Relaxed surfaces of NaSbP2S6 (P21)

Miller indices refer to the conventional cell with roughly a = 6.5 Å, b = 7.4 Å, c = 9.4 Å, beta = 92.0°. A slab's termination, or an adsorbate's site, needn't be the most stable one. Unless it was free, the lattice is the bulk crystal's, which may come from another functional.

A (100) slab (4 Na, 8 P, 24 S and 4 Sb atoms), relaxed in r2SCAN:
40
Lattice="7.7097 0 0 0 9.4079 0 0 0 28.8031" pbc="T T F"
S 1.443 1.844 7.45
S 5.393 1.483 8.558
S 3.254 4.428 8.828
P 2.267 2.607 9.043
Na 0.252 0.079 9.456
P 3.859 1.245 9.872
Sb 5.488 3.882 9.908
S 3.096 8.894 10.266
S 0.875 2.7 10.575
S 0.708 6.171 10.718
S 4.471 2.34 11.549
S 4.695 5.851 11.66
S 6.935 8.981 12.031
Sb 1.661 4.453 12.349
P 0.047 7.227 12.373
P 6.128 5.882 13.111
Na 3.917 8.675 13.148
S 7.056 4.026 13.321
S 1.484 7.022 13.779
S 1.605 1.582 13.97
S 5.46 6.623 14.833
S 5.339 1.183 15.024
S 3.201 4.179 15.482
P 2.273 2.323 15.692
Na 0.062 8.937 15.655
P 3.902 0.978 16.43
Sb 5.516 3.752 16.454
S 3.08 8.632 16.772
S 0.84 2.354 17.143
S 0.616 5.865 17.255
S 4.562 2.034 18.085
S 4.73 5.505 18.228
S 6.951 8.718 18.537
Sb 1.633 4.323 18.895
P 0.005 6.96 18.931
Na 4.107 8.126 19.347
P 6.122 5.598 19.76
S 7.109 3.777 19.976
S 1.538 6.722 20.245
S 5.298 6.361 21.353

A (001) slab (4 Na, 8 P, 24 S and 4 Sb atoms), relaxed in r2SCAN:
40
Lattice="6.5499 0 0 0 7.7097 0 0 0 33.7681" pbc="T T F"
S 2.007 3.368 7.397
Na 4.724 3.74 8.121
P 1.491 4.015 9.177
S 0.074 5.41 9.386
S 5.551 1.579 9.695
P 0.712 2.295 10.425
S 3.077 4.571 10.386
S 2.143 0.81 10.464
Sb 1.394 5.461 12.11
S 4.881 7.047 12.059
Sb 3.771 1.608 12.311
S 0.442 3.121 12.325
S 3.167 4.661 13.848
P 4.577 6.16 13.913
S 2.129 0.628 14.005
S 6.258 5.455 14.724
S 5.116 1.507 15.105
P 3.721 0.065 15.208
S 1.599 3.096 16.849
Na 4.429 3.906 16.815
S 3.223 6.951 16.919
Na 0.393 0.051 16.953
P 1.101 3.92 18.56
S 6.256 5.362 18.663
S 5.114 1.6 19.044
S 2.693 4.483 19.763
S 1.655 0.806 19.92
P 0.245 2.305 19.855
S 4.38 6.975 21.443
Sb 1.051 5.463 21.458
Sb 3.428 1.606 21.658
S 6.491 3.192 21.71
S 2.679 4.665 23.304
P 4.11 6.15 23.344
S 1.745 0.716 23.382
S 5.821 5.434 24.073
S 4.748 1.556 24.382
P 3.331 0.16 24.591
Na 0.098 7.595 25.647
S 2.815 7.223 26.371
